Relaxed structures: amorphous Ge27S50Te23

A learned potential made each cell by melting and quenching, and DFT then relaxed it at 0 K.

A cell of the glass, with its volume free (Ge27S50Te23), relaxed in r2SCAN+rVV10:
100
Lattice="14.6759 0 0 0 14.6759 0 0 0 14.6759" pbc="T T T"
Te 3.113 0.141 0.048
S 8.11 3.203 0.189
Te 4.125 8.395 0.304
Ge 7.283 1.171 0.669
Te 0.538 13.993 0.702
S 8.976 14.422 1.036
S 11.484 2.51 1.565
S 12.218 13.687 1.771
Ge 0.474 3.201 2.114
S 1.496 9.884 2.143
Te 10.765 6.617 2.155
S 5.76 1.093 2.297
S 6.363 12.038 2.263
S 14.027 5.1 2.455
S 12.792 10.215 2.592
Ge 8.318 13.015 2.659
Ge 11.926 4.372 2.76
S 2.374 6.574 2.773
S 9.676 11.288 2.838
Ge 12.342 0.947 2.911
S 2.597 3.183 2.852
Ge 11.737 12.059 3.305
S 14.487 1.459 3.356
S 8.425 2.915 3.691
Ge 0.013 10.597 3.663
Te 8.618 6.47 3.832
Ge 2.269 8.56 3.766
Te 3.048 13.04 3.856
Ge 7.122 1.147 4.065
Ge 2.592 4.927 4.264
S 4.24 9.137 4.594
Te 0.299 12.941 4.687
S 8.06 13.907 4.668
S 11.215 0.573 4.798
S 11.705 4.054 4.967
S 4.666 5.105 5.032
Ge 10.125 2.488 5.062
S 0.612 8.984 5.246
S 12.347 12.416 5.347
Ge 3.67 11.16 5.467
S 0.8 4.776 5.599
S 5.747 1.505 5.77
S 7.348 8.995 5.865
S 9.44 6.169 6.058
S 5.563 11.925 6.39
Te 10.63 10.073 6.615
Te 13.277 6.954 6.993
Ge 4.469 4.342 7.126
Ge 9.013 8.118 7.103
S 9.388 2.218 7.18
S 3.148 2.52 7.223
Ge 7.154 2.207 7.364
Te 1.95 10.757 7.414
Ge 6.351 10.156 7.469
Ge 1.659 4.16 7.583
S 6.532 4.292 7.924
Te 12.726 9.337 8.193
S 3.105 5.712 8.276
S 11.931 5.527 8.441
S 5.052 8.754 8.65
Te 3.417 12.696 8.82
S 0.13 3.357 8.949
S 8.463 7.289 9.146
Te 6.633 0.389 9.16
S 7.64 10.818 9.184
S 10.659 14.547 9.387
Te 1.344 14.397 9.556
Ge 13.637 5.087 9.793
S 14.386 12.678 9.782
Ge 6.948 8.789 9.892
S 0.142 6.939 10.271
Ge 8.819 0.501 10.496
Te 1.864 9.605 11.318
S 11.821 11.369 11.276
Ge 10.985 13.436 11.304
S 9.284 2.448 11.492
S 4.09 6.485 11.508
S 6.376 4.178 11.577
Te 10.722 7.663 11.615
Te 3.779 11.567 11.576
S 2.766 3.005 11.761
S 13.134 4.513 11.9
Ge 13.666 12.558 11.931
S 8.894 13.565 12.075
Ge 4.336 4.448 12.442
Ge 14.191 6.443 12.392
Te 6.8 8.466 12.437
Te 9.21 9.777 12.495
S 12.589 14.432 12.529
Ge 7.462 2.688 12.785
Ge 2.784 7.676 12.864
S 6.299 0.843 13.338
Te 12.642 8.062 13.602
S 1.249 6.346 13.802
Ge 2.559 2.57 13.963
Te 0.329 11.669 13.963
Te 6.495 11.912 14.513
S 0.437 3.006 14.556
S 4.1 4.113 14.635
Te 3.871 11.138 14.597

A cell of the glass, with its volume free (Ge27S50Te23), relaxed in r2SCAN+rVV10:
100
Lattice="14.5977 0 0 0 14.5977 0 0 0 14.5977" pbc="T T T"
S 5.934 1.492 0.09
Ge 1.74 12.631 0.151
S 10.546 11.638 0.331
S 14.3 13.474 0.342
Ge 7.486 14.501 0.467
Te 5.189 5.459 0.782
S 6.598 12.482 0.86
S 3.323 14.007 0.906
Ge 9.727 9.724 1.158
S 2.238 10.673 1.165
S 1.264 2.056 1.537
S 13.293 4.828 1.544
S 11.386 8.276 1.558
Te 13.537 9.363 1.584
S 12.353 1.133 1.874
Ge 14.437 0.402 1.957
Te 5.568 7.984 1.965
Ge 1.913 7.163 2.38
Te 9.065 0.45 2.451
Ge 0.371 3.813 2.656
Ge 6.608 12.494 3.113
S 2.045 5.006 3.354
S 11.868 12.196 3.358
Te 6.3 4.072 3.614
Te 8.269 10.363 3.566
S 4.601 11.649 3.599
Te 10.174 3.567 3.795
Ge 12.209 2.042 3.919
Te 9.242 6.995 3.941
Te 0.111 8.616 3.916
S 0.416 14.033 3.892
Te 3.906 7.768 4.107
Te 7.034 0.185 4.252
S 14.029 3.125 4.577
Te 11.602 5.781 4.685
Ge 10.474 11.223 4.806
Ge 13.083 13.416 4.818
S 11.8 0.517 5.502
Te 7.262 5.86 5.486
Te 4.848 2.762 5.581
S 11.482 9.478 5.796
Ge 4.548 12.069 5.793
S 3.359 13.943 5.863
S 13.921 12.249 6.542
S 10.314 12.482 6.668
S 6.57 12.133 6.767
S 3.679 10.334 6.881
Te 1.086 7.523 7.12
Te 1.405 4.81 7.157
Ge 12.08 11.156 7.171
S 1.224 1.401 7.341
Te 4.131 4.593 7.445
S 6.782 8.503 7.527
S 10.62 3.682 7.704
Te 8.422 2.775 7.811
Ge 5.671 10.396 7.887
Ge 2.913 0.058 7.954
S 9.69 7.041 8.041
S 4.648 0.988 9.041
Ge 8.346 8.432 9.135
S 9.05 10.542 9.086
Ge 10.626 5.353 9.188
S 12.699 10.464 9.204
Te 9.157 0.463 9.268
Te 0.456 2.197 9.498
Ge 2.038 7.674 9.512
S 12.791 5.771 9.569
S 2.295 13.293 9.624
S 4.291 7.582 9.735
S 5.493 11.061 9.985
S 1.876 9.811 10.23
Te 13.465 0.1 10.269
Ge 10.829 10.571 10.412
S 1.285 5.954 10.73
Ge 4.043 9.564 10.749
Te 11.144 1.478 10.831
Ge 3.74 14.554 10.807
S 7.448 7.811 11.098
S 10.004 5.018 11.31
S 11.012 12.528 11.449
Ge 12.231 5.176 11.647
S 10.822 8.919 11.904
S 5.127 13.456 12.182
S 2.899 1.358 12.351
S 7.779 11.139 12.384
S 13.206 3.37 12.548
Ge 8.662 9.095 12.475
Te 4.825 6.018 12.731
Ge 2.263 6.417 12.698
S 1.625 11.839 12.673
S 4.531 9.682 12.937
Ge 9.484 12.338 13.086
S 12.883 6.626 13.202
S 8.799 14.449 13.254
S 1.128 8.229 13.432
Ge 2.444 9.974 13.648
Ge 4.308 0.273 13.709
S 1.62 4.746 14.029
Ge 13.999 4.875 14.05
S 8.356 8.369 14.558

A cell of the glass, with its volume free (Ge27S50Te23), relaxed in r2SCAN+rVV10:
100
Lattice="14.4191 0 0 0 14.4191 0 0 0 14.4191" pbc="T T T"
S 8.078 14.168 0.146
Te 13.458 7.059 0.28
S 11.332 0.564 0.391
Te 3.073 0.847 0.357
Te 2.177 3.421 0.445
S 10.446 11.25 0.366
Ge 6.751 3.38 0.663
Te 12.63 4.332 0.651
S 8.99 3.27 0.825
S 6.302 5.54 1.069
Ge 9.976 13.339 1.058
Te 7.013 11.223 1.332
Te 4.264 8.549 1.844
S 5.762 1.991 2.119
Te 0.923 7.39 2.144
Te 0.153 3.49 2.317
Te 5.071 12.848 2.396
Te 13.483 13.708 2.785
S 1.352 11.191 2.905
Te 6.76 9.059 2.976
Ge 3.582 10.782 2.955
S 9.644 13.089 3.231
Te 10.482 6.328 3.413
Te 12.146 9.997 3.503
S 10.885 2.17 3.745
S 4.495 4.989 3.761
Ge 5.822 3.207 3.996
Ge 11.321 14.379 4.051
S 7.855 4.113 4.222
Ge 13.805 8.118 4.167
S 2.278 0.558 4.254
Te 9.98 8.843 4.744
Te 12.657 5.907 4.986
Ge 0.347 14.09 5.008
Ge 9.187 2.537 5.129
Ge 1.533 10.751 5.106
S 3.771 10.653 5.185
S 5.216 1.834 5.649
S 8.103 0.673 5.719
S 0.718 8.802 5.85
Ge 2.995 1.85 5.906
Ge 3.925 5.071 5.922
Te 7.139 11.951 5.928
S 2.034 3.854 6.007
S 13.606 1.081 6.193
S 0.695 12.342 6.388
Te 11.658 13.757 6.531
Te 9.758 11.385 6.584
S 3.486 7.117 6.705
S 7.07 8.051 6.699
S 9.766 3.149 7.221
S 5.759 4.673 7.157
Ge 6.491 10.065 7.528
Ge 5.48 6.829 7.674
Ge 8.569 1.346 7.816
S 2.942 0.876 7.924
S 14.344 6.042 8.246
S 4.328 10.076 8.232
S 11.064 7.678 8.667
S 14.352 2.548 8.922
S 9.532 14.177 9.049
S 12.937 10.764 9.122
S 6.922 1.812 9.289
Ge 2.107 2.415 9.296
S 3.159 4.407 9.308
S 7.446 10.44 9.538
Ge 12.598 6.349 9.612
Ge 1.464 5.74 9.852
S 5.883 7.038 9.869
S 2.16 7.843 10.15
Ge 5.325 10.798 10.092
Ge 11.83 9.14 10.198
S 0.595 13.371 10.232
S 11.725 4.377 10.295
S 4.896 12.955 10.387
Ge 8.13 0.474 10.661
Ge 13.692 3.409 10.857
Ge 13.345 12.091 10.88
Ge 4.144 7.691 11.091
S 2.617 1.628 11.32
S 13.161 7.706 11.299
S 10.213 9.829 11.571
S 11.535 13.207 11.618
S 9.58 1.801 11.834
Te 7.614 4.722 11.823
S 0.578 4.979 11.759
Ge 0.804 0.474 11.888
S 4.589 9.729 11.943
Te 6.578 13.294 12.096
S 13.421 1.769 12.323
Te 10.1 6.005 12.703
S 13.575 10.823 12.738
Te 5.813 2.693 12.812
Ge 11.378 11.314 12.777
S 4.022 6.328 12.853
Te 7.367 8.617 13.243
Ge 6.196 6.335 13.391
S 1.231 13.941 13.856
Ge 9.417 1.467 14.021
S 9.191 7.456 14.372

A cell of the glass, with its volume free (Ge27S50Te23), relaxed in r2SCAN+rVV10:
100
Lattice="14.4014 0 0 0 14.4014 0 0 0 14.4014" pbc="T T T"
Ge 8.288 13.697 0.272
S 10.325 9.671 0.483
Ge 11.745 11.419 0.519
Te 3.81 3.479 0.643
S 7.534 8.037 0.641
S 4.548 9.164 0.683
S 10.682 5.991 0.759
Ge 2.438 8.711 1.101
Ge 5.544 7.172 1.427
S 12.675 3.367 1.526
Te 4.057 13.947 1.488
S 13.314 8.157 1.672
S 9.041 2.824 1.913
S 2.258 6.66 1.975
Ge 10.715 4.261 2.132
S 1.633 10.509 2.193
S 7.862 14.324 2.394
S 0.611 0.879 2.572
S 12.519 11.638 2.61
Ge 13.961 9.943 2.815
S 8.312 11.015 2.815
Te 4.494 1.945 2.902
Ge 13.104 1.903 3.135
S 11.356 0.559 3.571
S 9.771 7.957 3.563
Te 4.499 12.357 3.726
Ge 7.05 12.7 3.691
S 5.972 8.387 3.778
Ge 8.07 9.257 4.101
Ge 2.517 6.783 4.178
S 10.994 4.707 4.322
S 7.472 5.134 4.333
S 4.132 5.3 4.732
S 0.548 5.951 4.703
Ge 0.881 1.11 4.809
Ge 9.397 6.164 4.827
S 3.069 8.738 5.048
S 13.714 9.439 4.983
S 13.758 2.737 5.097
Ge 5.927 6.546 5.094
Te 7.788 1.833 5.493
Ge 12.113 14.142 5.503
S 11.355 12.032 5.621
S 14.293 13.708 5.723
Te 3.231 1.485 5.77
Te 8.081 13.545 5.954
Ge 1.23 9.402 6.131
S 8.133 9.97 6.21
Ge 0.445 6.043 6.916
S 9.63 6.593 7.004
S 11.065 0.93 7.13
S 12.807 5.221 7.25
S 5.971 7.118 7.242
Te 1.981 11.635 7.247
Te 4.678 10.992 7.328
Ge 7.997 8.07 7.374
S 1.999 4.705 7.764
S 0.601 8.074 7.833
Ge 11.4 11.82 7.816
Te 6.722 2.83 7.857
Te 5.231 13.686 8.093
S 11.536 9.627 8.264
Te 2.781 0.462 8.478
Ge 12.424 0.531 8.833
S 14.13 2.007 8.829
S 9.425 12.227 8.82
S 13.147 12.806 8.839
Ge 13.071 3.994 9.095
S 10.859 3.987 9.453
S 8.069 8.705 9.496
Ge 9.789 10.144 9.554
Ge 1.822 5.337 9.904
Te 7.766 1.642 10.11
S 2.899 7.322 10.152
S 14.088 5.268 10.626
S 11.466 0.553 10.834
Te 5.072 4.311 10.83
Ge 10.196 2.385 10.853
S 2.754 3.722 11.1
Te 4.154 11.002 11.198
Te 6.259 12.764 11.212
Te 1.015 13.606 11.484
S 10.25 10.66 11.643
Te 4.577 6.818 11.825
S 9.254 7.173 12.212
S 12.581 7.783 12.544
Ge 10.623 8.822 12.828
S 10.591 3.061 12.982
Te 0.531 1.186 13.233
Te 2.562 11.954 13.166
Te 3.347 1.423 13.384
S 7.482 1.103 13.502
S 1.484 8.321 13.508
S 13.532 11.084 13.624
S 7.32 4.645 13.747
Te 6.982 11.698 13.775
Ge 13.805 8.895 14.009
Ge 8.677 2.886 14.101
Ge 8.675 6.353 14.21
Te 10.877 13.76 14.232

A cell of the glass, with its volume free (Ge27S50Te23), relaxed in r2SCAN+rVV10:
100
Lattice="14.5848 0 0 0 14.5848 0 0 0 14.5848" pbc="T T T"
S 1.711 8.584 0.27
S 3.788 4.588 0.356
S 7.82 10.347 0.366
Te 12.62 8.988 0.858
Ge 3.58 9.469 1.07
S 5.355 8.149 1.398
S 8.236 13.844 1.552
Ge 3.38 0.675 1.952
Te 0.386 5.434 2.032
S 6.49 3.768 2.391
S 1.811 13.751 2.373
Te 12.591 6.796 2.479
Ge 8.344 10.093 2.516
Te 13.846 10.955 2.462
S 8.625 7.892 2.719
S 11.425 14.426 2.77
S 2.92 2.638 2.95
S 5.269 0.239 3.063
S 10.229 11.11 3.088
S 3.303 10.084 3.242
Ge 9.579 13.236 3.222
Ge 5.279 9.083 3.429
Ge 5.088 2.416 3.505
Te 2.321 6.323 3.75
S 6.71 10.753 3.871
S 14.171 1.664 4.005
S 9.355 2.28 4.085
Ge 7.575 3.633 4.329
Ge 1.049 14.578 4.324
Te 0.043 9.383 4.514
Ge 12.678 0.094 4.587
Ge 7.759 7.406 4.736
S 8.744 5.411 4.917
S 5.549 7.524 5.008
S 14.163 13.071 5.1
S 8.478 13.561 5.149
Te 12.294 4.164 5.157
Te 12.137 8.815 5.5
S 5.858 2.869 5.563
Ge 9.42 0.892 5.844
Te 2.177 4.515 5.826
S 2.572 0.531 5.862
S 11.514 0.404 6.45
S 8.909 8.419 6.409
Te 4.651 11.75 6.604
Te 14.345 5.154 6.834
Te 11.523 11.003 7.032
S 2.313 11.62 7.116
Te 10.917 4.687 7.452
S 7.583 9.516 7.486
S 8.3 1.616 7.627
Ge 2.029 13.786 7.591
S 7.032 5.972 7.921
S 14.525 13.982 8.39
Te 14.399 8.387 8.451
Te 12.129 2.684 8.932
Ge 6.708 7.962 8.872
S 4.532 8.429 8.955
Ge 12.264 9.672 9.134
Te 3.942 0.127 9.183
Te 5.468 4.655 9.247
Te 5.392 12.351 9.155
Ge 9.714 1.853 9.422
S 10.805 7.917 9.394
S 1.923 6.072 9.874
S 1.314 2.305 10.109
Ge 4.023 6.627 10.16
Ge 0.483 0.225 10.402
S 8.965 3.728 10.427
S 9.424 11.147 10.504
S 9.697 14.456 10.487
Ge 0.778 7.846 10.795
Ge 9.426 8.916 10.801
S 7.421 8.015 10.994
Te 12.92 4.867 11.246
Te 13.219 11.02 11.181
S 2.13 9.613 11.251
S 6.414 1.405 11.363
S 13.28 0.826 11.613
Ge 14.444 2.801 11.763
S 3.849 3.414 11.797
Te 2.216 13.482 11.768
Ge 8.172 0.215 12.096
Ge 7.737 3.03 12.157
Ge 10.872 10.99 12.23
S 4.388 7.067 12.346
Te 14.072 6.847 12.802
S 10.29 8.918 12.866
S 7.245 12.955 12.894
Ge 4.846 5.003 13.012
S 7.079 4.85 13.227
Ge 1.92 10.28 13.379
S 8.955 1.736 13.532
Te 0.421 12.393 13.696
Ge 2.936 2.863 13.784
S 0.712 2.811 13.869
S 10.78 12.516 13.871
S 3.956 11.002 14.096
S 3.892 0.916 14.382
Ge 8.647 12.361 14.531

A cell of the glass, with its volume free (Ge27S50Te23), relaxed in r2SCAN+rVV10:
100
Lattice="14.5595 0 0 0 14.5595 0 0 0 14.5595" pbc="T T T"
Ge 12.278 9.788 0.127
S 10.34 8.44 0.235
S 11.827 1.419 0.586
S 2.65 12.323 0.616
S 13.533 12.733 0.554
Te 5.526 3.118 0.73
Ge 0.951 13.778 0.686
S 9.496 13.286 0.985
S 14.5 3.616 1.058
S 10.937 4.8 1.432
Te 7.404 4.913 1.485
Te 0.686 9.021 1.738
Ge 12.455 3.179 1.804
Te 5.707 7.178 1.833
Ge 10.578 0.349 2.074
Te 3.28 6.115 2.165
Ge 9.817 9.054 2.268
S 7.924 10.263 2.284
S 6.079 13.015 2.278
Ge 2.081 11.096 2.401
Ge 8.223 12.462 2.616
Te 1.185 0.381 2.962
S 9.214 1.866 2.975
S 3.98 10.1 2.994
Ge 10.75 5.804 3.42
S 11.405 10.211 3.355
S 9.078 7.289 3.461
S 11.906 13.858 3.536
S 12.73 6.788 3.717
S 12.747 2.724 3.945
Ge 5.205 11.742 3.894
Te 0.612 12.493 4.052
Ge 10.604 2.556 4.583
S 8.394 13.359 4.653
Ge 3.437 5.865 4.758
Ge 12.121 8.651 4.783
Te 3.726 3.292 4.864
S 9.927 4.595 5.15
Ge 10.496 13.803 5.234
S 4.125 13.078 5.332
S 6.323 10.565 5.478
S 1.691 6.775 5.842
S 5.045 7.076 5.761
S 13.91 9.475 5.824
S 11.173 11.954 6.302
S 10.5 1.193 6.365
S 2.709 10.087 6.425
S 13.434 4.625 6.501
S 10.872 8.241 6.604
Ge 4.571 11.321 6.643
S 0.466 1.466 6.897
Ge 3.294 7.973 6.851
Ge 3.797 3.175 7.421
Ge 12.732 8.911 7.663
Ge 0.246 3.48 7.839
S 1.59 12.854 8.136
S 3.898 1.045 8.163
S 5.681 4.079 8.203
Ge 1.756 0.491 8.442
S 2.196 4.349 8.44
Ge 11.592 12.346 8.422
Ge 12.679 5.42 8.454
S 5.143 11.739 8.745
S 10.497 5.368 8.81
S 12.785 14.172 8.799
S 13.706 7.362 8.951
S 12.666 10.533 9.186
Te 3.703 7.775 9.433
Ge 3.086 11.957 9.594
S 13.641 3.844 9.739
S 6.801 0.878 9.842
S 9.881 12.818 9.812
S 10.385 2.014 10.129
Ge 5.846 2.906 10.119
Te 1.884 9.667 10.154
Te 7.268 8.217 10.275
S 0.859 1.18 10.372
Ge 11.232 14.528 10.357
Te 9.917 8.543 10.85
Ge 8.378 1.813 11.101
S 7.535 3.881 11.227
Te 10.67 5.938 11.157
S 3.505 13.416 11.264
Te 3.638 2.942 11.51
S 0.142 12.29 11.59
Ge 1.429 14.085 11.752
S 12.085 0.118 12.403
Te 7.199 12.285 12.537
Te 13.598 8.304 12.632
Te 4.974 10.65 12.689
Te 6.205 8.227 12.846
S 11.508 11.07 12.788
Te 0.829 6.131 13.034
Ge 12.954 12.696 12.95
S 8.636 0.878 13.126
Te 14.104 3.755 13.196
Te 4.501 4.779 13.263
S 1.394 0.697 13.642
Te 1.374 9.448 13.639
Te 6.412 0.198 13.675
